Relaxed structures from a DFT study of an O dangling bond (backed by three Hf) near the interface of amorphous HfO2 on monolayer MoS2

They can include metastable forms and reference structures, such as a clean host or a free molecule. Learned potentials proposed many of the starting structures, and made any amorphous part.

A periodic cell (H7Hf46Mo16O96S32, charge -1), relaxed in r2SCAN+rVV10:
197
Lattice="12.6898 0 0 0 10.9897 0 0 0 19.6023" pbc="T T T"
S 7.705 1.476 1.522
S 10.908 1.483 1.543
S 6.122 4.216 1.54
S 9.319 4.2 1.528
S 12.501 4.205 1.538
S 10.908 6.948 1.493
S 1.395 6.963 1.532
S 7.706 6.965 1.51
S 2.98 9.731 1.543
S 9.317 9.742 1.516
S 12.511 9.727 1.501
S 1.386 1.475 1.554
S 4.535 1.481 1.559
S 2.963 4.217 1.578
S 4.531 6.985 1.57
S 6.125 9.733 1.558
Mo 10.919 8.792 3.037
Mo 12.483 0.547 3.095
Mo 2.959 0.561 3.121
Mo 6.133 0.566 3.108
Mo 9.302 0.569 3.076
Mo 1.378 3.298 3.127
Mo 4.554 3.306 3.121
Mo 7.723 3.309 3.081
Mo 10.901 3.312 3.102
Mo 9.306 6.049 3.054
Mo 12.491 6.048 3.078
Mo 2.966 6.054 3.12
Mo 6.136 6.056 3.091
Mo 1.388 8.797 3.079
Mo 4.553 8.809 3.116
Mo 7.723 8.798 3.068
S 7.724 1.486 4.65
S 9.306 4.239 4.642
S 7.736 6.973 4.627
S 10.881 6.967 4.595
S 9.332 9.69 4.579
S 12.486 9.689 4.618
S 1.35 1.454 4.665
S 4.551 1.474 4.681
S 10.871 1.467 4.651
S 2.975 4.223 4.689
S 6.155 4.232 4.654
S 12.476 4.238 4.662
S 1.374 6.972 4.655
S 4.566 6.971 4.669
S 2.956 9.708 4.667
S 6.158 9.715 4.665
H 9.185 10.143 6.709
H 11.283 7.455 6.972
O 2.496 2.052 7.206
O 12.019 2.562 7.34
O 12.169 7.568 7.34
O 11.723 10.727 7.288
H 6.289 5.39 7.426
O 9.053 10.839 7.365
O 6.673 6.281 7.53
Hf 10.516 1.362 7.646
O 1.602 4.757 7.594
O 3.62 6.602 7.647
O 5.364 3.852 7.798
O 4.286 9.8 7.812
O 1.874 9.816 7.942
O 8.953 2.763 8.126
O 5.204 1.078 8.242
Hf 3.118 0.547 8.319
Hf 1.004 2.853 8.305
Hf 3.615 4.686 8.268
O 11.051 5.051 8.269
Hf 12.592 9.391 8.346
Hf 0.132 5.852 8.545
O 7.548 8.944 8.477
Hf 6.716 2.593 8.647
Hf 3.223 8.228 8.616
Hf 5.971 10.197 8.837
O 1.289 7.533 9.068
Hf 7.188 7.005 9.244
O 7.492 0.624 9.292
O 1.028 1.123 9.278
Hf 9.604 4.349 9.432
O 9.1 6.418 9.351
O 10.683 8.805 9.384
Hf 9.087 10.028 9.416
O 10.46 0.657 9.501
O 2.972 3.166 9.572
O 7.461 4.42 9.572
O 5.272 8.062 9.555
O 0.556 4.243 9.855
O 3.705 5.51 10.16
O 3.138 0.183 10.324
O 0.377 9.739 10.326
O 12.199 6.528 10.444
O 5.974 2.521 10.503
O 11.085 3.152 10.503
O 3.04 8.299 10.747
O 8.426 8.495 10.843
O 5.741 10.546 10.774
Hf 10.191 7.294 10.898
O 8.511 2.615 11.086
O 6.481 6.209 11.102
Hf 0.834 7.982 11.14
Hf 1.127 0.519 11.165
Hf 10.267 1.564 11.329
O 10.232 5.297 11.315
Hf 4.602 6.964 11.267
O 8.853 10.889 11.34
Hf 7.072 1.029 11.431
Hf 2.949 3.956 11.441
Hf 6.855 4.135 11.549
Hf 12.167 4.638 11.579
Hf 3.997 10.164 11.848
O 1.492 5.343 11.962
O 1.769 2.28 12.082
O 11.6 8.248 12.108
O 12.024 0.761 12.215
O 4.884 4.192 12.29
O 5.205 8.578 12.487
O 2.013 10.203 12.457
Hf 8.246 9.261 12.751
O 8.195 4.646 13.049
O 9.257 7.353 12.984
O 1.485 7.844 13
O 4.491 0.584 13.072
O 6.822 2.391 13.074
O 3.739 6.511 13.106
O 7.096 10.828 13.183
O 9.785 1.654 13.326
O 12.271 3.553 13.341
O 9.931 9.797 13.536
O 12.174 6.129 13.637
O 2.78 3.977 13.684
Hf 1.775 6.034 13.953
Hf 11.041 7.906 14.036
Hf 11.164 0.32 14.134
Hf 1.295 2.567 14.116
O 6.012 5.918 14.189
Hf 8.515 2.98 14.287
Hf 5.001 7.701 14.317
Hf 5.881 0.857 14.445
Hf 4.638 4.419 14.428
Hf 8.043 6.257 14.393
O 7.168 8.285 14.393
Hf 1.585 9.415 14.357
O 12.24 9.546 14.546
O 1.684 0.505 14.648
O 3.543 9.072 14.82
O 4.778 2.469 15.145
Hf 11.553 4.75 15.146
O 9.984 6.142 15.133
O 12.428 1.732 15.34
O 0.923 4.529 15.297
O 3.439 5.804 15.449
O 1.363 7.498 15.353
O 10.17 3.244 15.466
O 7.798 4.5 15.521
O 7.51 1.754 15.558
O 5.694 10.28 15.685
O 10.173 0.502 15.818
O 9.904 8.686 15.885
O 2.248 2.559 16.093
O 5.229 7.769 16.347
O 11.984 6.522 16.392
O 7.837 6.907 16.482
O 5.278 4.476 16.605
Hf 7.069 8.867 16.572
O 1.633 9.645 16.624
Hf 1.264 0.688 16.696
Hf 3.885 9.483 16.829
Hf 11.21 2.063 17.029
Hf 4.217 2.426 17.098
O 11.824 4.063 17.145
Hf 10.17 7.084 17.099
Hf 0.82 7.7 17.219
O 8.062 10.491 17.191
O 3.326 0.498 17.291
Hf 1.212 3.954 17.269
Hf 7.186 5.045 17.331
O 12.065 0.094 17.406
Hf 3.794 5.96 17.423
Hf 10.252 10.154 17.359
Hf 7.73 1.523 17.52
O 1.619 5.894 17.826
O 3.054 7.886 17.787
O 5.782 1.546 17.936
O 11.616 8.437 17.92
O 0.533 2.187 18.001
O 3.232 3.968 18.041
O 5.639 9.373 18.145
O 9.737 1.254 18.198
O 7.81 3.411 18.155
O 9.168 5.63 18.22
O 8.976 8.474 18.273
O 5.651 6.089 18.511
H 9.545 4.836 18.617
H 5.842 10.226 18.555
H 5.804 6.929 18.962
H 8.855 8.272 19.206

A periodic cell (H7Hf46Mo16O96S32, charge +2, net moment 1 μB), relaxed in r2SCAN+rVV10:
197
Lattice="12.6898 0 0 0 10.9897 0 0 0 19.6023" pbc="T T T"
S 7.697 1.515 1.544
S 9.302 4.238 1.547
S 7.695 6.998 1.529
S 10.896 6.986 1.513
S 9.306 9.778 1.53
S 12.501 9.759 1.523
S 1.378 1.51 1.573
S 4.527 1.515 1.58
S 10.895 1.519 1.562
S 12.49 4.242 1.559
S 2.956 4.253 1.599
S 6.113 4.254 1.56
S 1.386 6.996 1.559
S 4.524 7.016 1.591
S 2.967 9.762 1.571
S 6.112 9.766 1.577
Mo 2.949 0.598 3.142
Mo 6.124 0.6 3.124
Mo 9.293 0.605 3.09
Mo 12.47 0.585 3.111
Mo 1.371 3.332 3.143
Mo 4.545 3.34 3.138
Mo 7.71 3.347 3.099
Mo 10.886 3.35 3.114
Mo 2.958 6.088 3.141
Mo 6.126 6.091 3.108
Mo 9.293 6.086 3.069
Mo 12.474 6.084 3.095
Mo 1.375 8.829 3.104
Mo 4.541 8.839 3.136
Mo 7.711 8.834 3.08
Mo 10.906 8.83 3.051
S 7.726 7.011 4.639
S 10.868 7.004 4.605
S 9.319 9.728 4.586
S 12.467 9.729 4.627
S 1.347 1.494 4.67
S 4.545 1.508 4.69
S 7.717 1.521 4.66
S 10.863 1.509 4.66
S 2.966 4.253 4.696
S 6.146 4.268 4.667
S 9.294 4.276 4.654
S 12.461 4.271 4.668
S 1.361 7.001 4.668
S 4.559 7.003 4.682
S 2.948 9.741 4.677
S 6.152 9.749 4.673
H 9.227 10.171 6.712
H 11.188 7.481 7.075
O 2.466 2.027 7.169
O 12.109 7.572 7.35
O 11.767 10.823 7.274
H 6.314 5.388 7.425
O 9.072 10.866 7.362
O 11.918 2.771 7.457
O 6.706 6.276 7.524
O 1.613 4.778 7.577
O 3.638 6.599 7.613
Hf 10.503 1.406 7.687
O 5.355 3.845 7.782
O 4.288 9.793 7.786
O 1.869 9.793 7.916
O 5.193 1.068 8.223
O 8.91 2.757 8.151
O 10.938 5.043 8.22
Hf 3.109 0.521 8.296
Hf 1.016 2.861 8.327
Hf 3.632 4.702 8.273
Hf 12.578 9.428 8.335
Hf 0.18 5.882 8.524
O 7.564 8.93 8.459
Hf 6.677 2.565 8.646
Hf 3.242 8.222 8.592
Hf 5.977 10.174 8.821
O 1.303 7.499 9.032
Hf 7.217 6.988 9.248
O 7.484 0.612 9.281
O 0.993 1.112 9.253
O 9.178 6.351 9.29
O 10.687 8.817 9.354
Hf 9.084 10.024 9.408
O 10.467 0.655 9.508
O 2.899 3.185 9.547
O 5.296 8.047 9.523
Hf 9.482 4.255 9.567
O 7.419 4.443 9.597
O 0.474 4.277 9.789
O 3.747 5.483 10.161
O 3.127 0.184 10.297
O 0.385 9.728 10.302
O 12.187 6.532 10.405
O 5.963 2.511 10.503
O 11.083 3.136 10.531
O 3.043 8.29 10.708
O 8.439 8.46 10.814
O 5.739 10.536 10.754
Hf 10.211 7.291 10.901
O 8.535 2.649 11.039
O 6.491 6.222 11.116
Hf 0.837 7.973 11.128
Hf 1.127 0.516 11.155
O 10.225 5.296 11.341
Hf 4.609 6.978 11.26
O 8.848 10.877 11.33
Hf 7.064 1.012 11.423
Hf 10.279 1.537 11.355
Hf 2.965 3.944 11.461
Hf 6.817 4.131 11.588
Hf 12.156 4.639 11.592
Hf 3.999 10.178 11.841
O 1.494 5.32 11.925
O 1.764 2.279 12.062
O 11.604 8.238 12.096
O 12.028 0.736 12.221
O 4.881 4.167 12.315
O 2.013 10.197 12.437
O 5.19 8.585 12.479
Hf 8.246 9.244 12.744
O 4.504 0.608 13.042
O 9.261 7.347 12.978
O 1.485 7.834 12.978
O 6.846 2.377 13.055
O 8.186 4.637 13.051
O 3.737 6.501 13.088
O 7.09 10.811 13.168
O 9.777 1.634 13.332
O 12.265 3.539 13.333
O 9.928 9.784 13.537
O 12.169 6.11 13.601
O 2.774 3.973 13.678
Hf 1.777 6.027 13.941
Hf 11.039 7.89 14.042
Hf 11.171 0.299 14.141
Hf 1.29 2.562 14.111
O 6.003 5.905 14.193
Hf 8.515 2.976 14.298
Hf 4.996 7.695 14.311
Hf 1.589 9.406 14.343
Hf 5.884 0.851 14.439
Hf 8.035 6.25 14.391
O 7.163 8.276 14.379
Hf 4.631 4.413 14.454
O 12.24 9.529 14.546
O 1.674 0.502 14.633
O 3.548 9.079 14.809
Hf 11.551 4.748 15.134
O 9.974 6.131 15.126
O 4.784 2.46 15.155
O 12.421 1.725 15.338
O 0.918 4.527 15.29
O 1.378 7.492 15.334
O 3.431 5.801 15.447
O 10.173 3.236 15.468
O 7.791 4.492 15.53
O 7.51 1.742 15.558
O 5.701 10.283 15.687
O 10.178 0.492 15.836
O 9.881 8.687 15.897
O 2.244 2.555 16.091
O 11.973 6.558 16.338
O 5.229 7.77 16.34
O 7.833 6.903 16.482
O 5.266 4.473 16.621
Hf 7.07 8.868 16.56
O 1.629 9.642 16.61
Hf 1.273 0.684 16.684
Hf 3.886 9.477 16.824
Hf 11.205 2.072 17.031
Hf 4.215 2.418 17.108
O 11.819 4.078 17.143
Hf 10.156 7.072 17.092
Hf 0.817 7.703 17.198
O 8.064 10.49 17.215
O 3.323 0.493 17.292
Hf 1.206 3.954 17.264
Hf 7.173 5.048 17.336
O 12.054 0.091 17.392
Hf 3.783 5.957 17.424
Hf 10.228 10.136 17.378
Hf 7.722 1.526 17.524
O 1.602 5.895 17.817
O 3.05 7.885 17.788
O 11.607 8.427 17.928
O 5.779 1.54 17.958
O 0.516 2.176 17.996
O 3.218 3.963 18.053
O 5.644 9.365 18.15
O 9.736 1.259 18.213
O 7.797 3.415 18.172
O 9.161 5.632 18.24
O 8.972 8.46 18.289
O 5.638 6.115 18.527
H 5.85 10.231 18.533
H 9.54 4.811 18.576
H 5.789 7.01 18.862
H 8.841 8.207 19.208

A periodic cell (H7Hf46Mo16O96S32, charge +3), relaxed in r2SCAN+rVV10:
197
Lattice="12.6898 0 0 0 10.9897 0 0 0 19.6023" pbc="T T T"
S 7.677 1.48 1.544
S 9.285 4.204 1.549
S 7.679 6.963 1.533
S 10.88 6.951 1.518
S 9.29 9.74 1.534
S 12.485 9.724 1.529
S 1.361 1.474 1.58
S 4.508 1.479 1.585
S 10.879 1.483 1.564
S 2.938 4.217 1.605
S 6.093 4.22 1.562
S 12.475 4.207 1.563
S 1.37 6.962 1.565
S 4.506 6.979 1.594
S 2.949 9.726 1.578
S 6.093 9.729 1.582
Mo 12.452 0.549 3.115
Mo 2.932 0.562 3.148
Mo 6.106 0.565 3.125
Mo 9.274 0.57 3.087
Mo 1.353 3.296 3.149
Mo 4.528 3.305 3.142
Mo 7.692 3.312 3.098
Mo 10.868 3.315 3.114
Mo 9.275 6.05 3.071
Mo 12.457 6.048 3.099
Mo 2.941 6.052 3.145
Mo 6.109 6.056 3.111
Mo 1.357 8.793 3.111
Mo 4.524 8.803 3.14
Mo 7.693 8.799 3.083
Mo 10.889 8.795 3.057
S 7.709 6.975 4.64
S 10.851 6.967 4.607
S 9.3 9.696 4.588
S 12.449 9.696 4.63
S 1.329 1.459 4.675
S 4.53 1.473 4.692
S 7.701 1.486 4.658
S 10.841 1.471 4.654
S 2.948 4.218 4.699
S 6.13 4.233 4.668
S 9.277 4.24 4.653
S 12.441 4.235 4.669
S 1.343 6.964 4.67
S 4.543 6.967 4.685
S 2.933 9.705 4.681
S 6.135 9.715 4.675
H 9.204 10.149 6.719
H 11.193 7.483 7.058
O 2.486 2.063 7.156
O 11.724 10.77 7.245
O 11.971 2.625 7.314
O 12.115 7.583 7.328
O 9.054 10.857 7.356
H 6.282 5.385 7.455
O 6.687 6.272 7.536
O 1.593 4.795 7.59
O 3.621 6.625 7.623
Hf 10.485 1.387 7.659
O 5.348 3.871 7.801
O 4.283 9.825 7.788
O 1.867 9.838 7.905
O 8.937 2.771 8.132
O 5.197 1.099 8.227
Hf 3.109 0.554 8.299
Hf 0.992 2.865 8.255
Hf 3.615 4.725 8.276
O 11.041 5.05 8.298
Hf 12.585 9.424 8.331
Hf 0.144 5.909 8.532
O 7.555 8.956 8.464
Hf 6.695 2.592 8.645
Hf 3.227 8.258 8.592
Hf 5.973 10.208 8.822
O 1.278 7.572 9.031
O 1.014 1.145 9.239
Hf 7.199 7.033 9.248
O 7.491 0.634 9.284
O 9.134 6.396 9.313
O 10.688 8.812 9.363
Hf 9.088 10.035 9.414
O 10.474 0.661 9.497
Hf 9.557 4.315 9.5
O 5.282 8.08 9.525
O 2.88 3.207 9.55
O 7.457 4.434 9.585
O 0.478 4.241 9.807
O 3.742 5.495 10.166
O 3.131 0.205 10.301
O 0.368 9.773 10.298
O 12.219 6.544 10.441
O 5.975 2.532 10.501
O 11.1 3.156 10.52
O 3.037 8.312 10.71
O 8.436 8.484 10.824
O 5.735 10.562 10.756
Hf 10.212 7.308 10.903
Hf 1.134 0.545 11.141
O 8.539 2.648 11.059
O 6.484 6.229 11.093
Hf 0.839 8.025 11.128
Hf 10.281 1.555 11.342
O 10.233 5.313 11.324
Hf 4.605 6.997 11.253
O 8.858 10.892 11.333
Hf 7.071 1.027 11.422
Hf 2.989 3.948 11.473
Hf 6.845 4.148 11.571
Hf 12.162 4.657 11.611
Hf 4 10.192 11.845
O 1.505 5.303 11.926
O 1.78 2.29 12.075
O 11.605 8.266 12.103
O 12.034 0.759 12.218
O 4.903 4.175 12.318
O 2.001 10.205 12.431
O 5.191 8.596 12.479
Hf 8.25 9.259 12.751
O 8.2 4.649 13.049
O 9.269 7.359 12.98
O 1.496 7.837 12.977
O 4.491 0.611 13.064
O 6.851 2.388 13.06
O 3.746 6.509 13.082
O 7.088 10.821 13.165
O 9.792 1.645 13.332
O 12.268 3.553 13.346
O 9.935 9.799 13.547
O 12.178 6.119 13.598
O 2.791 3.984 13.686
Hf 1.795 6.037 13.94
Hf 11.045 7.903 14.044
Hf 11.192 0.307 14.122
Hf 1.3 2.582 14.109
O 6.018 5.915 14.195
Hf 8.518 2.979 14.285
Hf 5.003 7.701 14.31
Hf 1.597 9.408 14.339
Hf 5.889 0.857 14.442
Hf 8.047 6.258 14.389
O 7.17 8.285 14.382
Hf 4.652 4.419 14.452
O 12.25 9.536 14.548
O 1.664 0.515 14.63
O 3.555 9.091 14.81
Hf 11.564 4.761 15.137
O 9.986 6.138 15.127
O 4.796 2.469 15.161
O 12.427 1.737 15.329
O 0.931 4.541 15.294
O 1.388 7.499 15.335
O 3.452 5.819 15.442
O 10.185 3.241 15.47
O 7.809 4.493 15.529
O 7.526 1.745 15.559
O 5.712 10.292 15.694
O 10.207 0.501 15.84
O 9.88 8.694 15.898
O 2.251 2.563 16.094
O 11.98 6.571 16.342
O 5.239 7.779 16.341
O 7.844 6.904 16.48
O 5.278 4.48 16.623
Hf 7.081 8.871 16.561
O 1.637 9.652 16.609
Hf 1.296 0.694 16.686
Hf 3.902 9.486 16.826
Hf 11.212 2.084 17.035
Hf 4.227 2.434 17.111
O 11.829 4.087 17.146
Hf 10.157 7.073 17.094
Hf 0.827 7.714 17.2
O 8.08 10.5 17.212
O 3.335 0.503 17.289
Hf 1.217 3.965 17.268
Hf 7.18 5.056 17.336
O 12.056 0.1 17.368
Hf 3.795 5.97 17.423
Hf 10.224 10.131 17.377
Hf 7.728 1.533 17.527
O 1.611 5.906 17.811
O 3.058 7.896 17.787
O 11.606 8.442 17.926
O 5.788 1.551 17.965
O 0.521 2.175 17.993
O 3.227 3.977 18.051
O 9.746 1.275 18.212
O 7.801 3.421 18.176
O 9.168 5.635 18.244
O 5.658 9.368 18.152
O 8.966 8.461 18.284
O 5.649 6.125 18.526
H 5.864 10.231 18.543
H 9.548 4.819 18.59
H 5.802 7.018 18.864
H 8.829 8.213 19.203

A periodic cell (H7Hf46Mo16O96S32, net moment 1 μB), relaxed in r2SCAN+rVV10:
197
Lattice="12.6898 0 0 0 10.9897 0 0 0 19.6023" pbc="T T T"
S 1.372 1.529 1.547
S 7.696 1.53 1.521
S 10.894 1.539 1.545
S 6.113 4.267 1.537
S 9.306 4.252 1.529
S 12.484 4.26 1.534
S 1.381 7.018 1.523
S 7.694 7.017 1.505
S 10.893 7.001 1.489
S 2.966 9.786 1.533
S 6.113 9.79 1.549
S 9.303 9.8 1.509
S 12.496 9.784 1.495
S 4.524 1.535 1.55
S 2.951 4.272 1.567
S 4.52 7.04 1.559
Mo 10.904 8.847 3.03
Mo 2.947 0.616 3.112
Mo 6.12 0.621 3.102
Mo 9.29 0.624 3.078
Mo 12.47 0.602 3.091
Mo 1.366 3.354 3.117
Mo 4.541 3.36 3.113
Mo 7.711 3.362 3.082
Mo 10.888 3.367 3.103
Mo 2.954 6.109 3.109
Mo 6.123 6.11 3.084
Mo 9.292 6.102 3.052
Mo 12.478 6.104 3.072
Mo 1.375 8.852 3.071
Mo 4.54 8.864 3.106
Mo 7.708 8.852 3.06
S 7.709 1.538 4.65
S 6.138 4.287 4.648
S 9.291 4.294 4.643
S 1.364 7.027 4.645
S 7.72 7.028 4.621
S 10.868 7.023 4.589
S 9.316 9.74 4.571
S 12.473 9.741 4.611
S 1.34 1.511 4.655
S 4.538 1.528 4.672
S 10.863 1.524 4.657
S 2.964 4.278 4.678
S 12.467 4.295 4.657
S 4.551 7.027 4.658
S 2.944 9.764 4.657
S 6.144 9.768 4.656
H 9.154 10.171 6.676
H 11.314 7.471 6.905
O 2.489 2.028 7.225
O 11.795 10.832 7.314
H 6.314 5.375 7.418
O 12.162 7.562 7.359
O 9.084 10.84 7.369
O 11.914 2.777 7.514
O 6.702 6.259 7.548
O 1.623 4.76 7.604
O 3.653 6.574 7.649
Hf 10.508 1.393 7.657
O 5.363 3.824 7.806
O 4.3 9.772 7.8
O 1.881 9.773 7.946
O 5.203 1.048 8.242
O 8.909 2.749 8.158
O 10.952 5.018 8.229
Hf 3.121 0.505 8.307
Hf 3.637 4.676 8.286
Hf 12.589 9.417 8.341
Hf 1.031 2.845 8.353
Hf 0.188 5.862 8.531
O 7.572 8.913 8.467
Hf 6.687 2.55 8.649
Hf 3.253 8.202 8.606
Hf 5.987 10.157 8.827
O 1.323 7.466 9.062
O 7.491 0.596 9.288
O 1 1.097 9.28
O 9.185 6.335 9.301
Hf 7.226 6.97 9.258
O 10.7 8.809 9.369
Hf 9.095 10.013 9.402
O 10.449 0.661 9.495
O 5.309 8.034 9.54
O 2.907 3.18 9.589
Hf 9.493 4.236 9.568
O 7.429 4.431 9.611
O 0.484 4.267 9.815
O 3.763 5.47 10.181
O 3.142 0.174 10.312
O 0.4 9.709 10.315
O 12.188 6.519 10.41
O 5.974 2.495 10.511
O 11.088 3.128 10.549
O 3.058 8.28 10.723
O 8.447 8.446 10.819
O 5.752 10.517 10.764
Hf 10.218 7.278 10.903
O 8.542 2.632 11.041
O 6.503 6.207 11.131
Hf 0.844 7.953 11.136
Hf 1.139 0.501 11.172
Hf 10.29 1.52 11.35
Hf 4.623 6.965 11.269
O 8.855 10.86 11.331
Hf 7.075 0.997 11.426
O 10.23 5.286 11.351
Hf 2.973 3.942 11.479
Hf 6.829 4.113 11.595
Hf 12.16 4.629 11.604
Hf 4.008 10.162 11.849
O 1.498 5.318 11.94
O 1.779 2.262 12.083
O 11.613 8.221 12.102
O 12.034 0.723 12.217
O 4.894 4.147 12.329
O 5.204 8.573 12.49
O 2.028 10.182 12.451
Hf 8.252 9.229 12.745
O 4.518 0.593 13.047
O 9.266 7.333 12.982
O 1.494 7.823 12.988
O 6.857 2.362 13.057
O 8.197 4.621 13.055
O 3.744 6.487 13.091
O 7.103 10.799 13.175
O 9.781 1.624 13.325
O 12.277 3.526 13.341
O 9.935 9.769 13.53
O 12.178 6.098 13.614
O 2.781 3.964 13.694
Hf 1.781 6.017 13.954
Hf 11.042 7.881 14.049
Hf 1.299 2.544 14.126
Hf 11.166 0.293 14.151
O 6.013 5.893 14.192
Hf 8.525 2.962 14.305
Hf 5.003 7.68 14.32
Hf 5.895 0.836 14.448
Hf 8.044 6.238 14.397
O 7.171 8.261 14.383
Hf 1.592 9.395 14.356
Hf 4.64 4.403 14.466
O 12.244 9.522 14.54
O 1.687 0.484 14.644
O 3.55 9.058 14.815
Hf 11.558 4.73 15.148
O 9.986 6.118 15.128
O 4.786 2.442 15.153
O 12.429 1.71 15.341
O 0.926 4.513 15.298
O 1.369 7.479 15.343
O 3.441 5.801 15.45
O 10.18 3.222 15.466
O 7.796 4.481 15.525
O 7.513 1.732 15.56
O 5.7 10.262 15.68
O 10.17 0.482 15.822
O 9.914 8.665 15.883
O 2.248 2.538 16.093
O 5.233 7.753 16.343
O 11.986 6.519 16.362
O 7.843 6.89 16.48
O 5.275 4.461 16.607
Hf 7.071 8.849 16.575
O 1.635 9.623 16.615
Hf 1.265 0.666 16.698
Hf 3.889 9.463 16.83
Hf 11.214 2.045 17.037
Hf 4.218 2.396 17.108
O 11.825 4.052 17.145
Hf 10.175 7.064 17.101
Hf 0.823 7.684 17.215
O 8.067 10.472 17.189
O 3.325 0.475 17.294
Hf 1.213 3.935 17.273
Hf 7.19 5.03 17.339
O 12.068 0.071 17.402
Hf 3.792 5.942 17.432
Hf 10.253 10.134 17.369
Hf 7.732 1.502 17.529
O 1.616 5.877 17.822
O 3.055 7.868 17.784
O 5.785 1.523 17.941
O 11.622 8.41 17.922
O 0.528 2.167 17.998
O 3.231 3.947 18.04
O 5.643 9.348 18.142
O 9.741 1.23 18.2
O 7.813 3.393 18.152
O 9.167 5.614 18.218
O 8.984 8.457 18.274
O 5.65 6.072 18.51
H 9.543 4.826 18.629
H 5.845 10.192 18.571
H 5.802 6.904 18.977
H 8.859 8.249 19.205
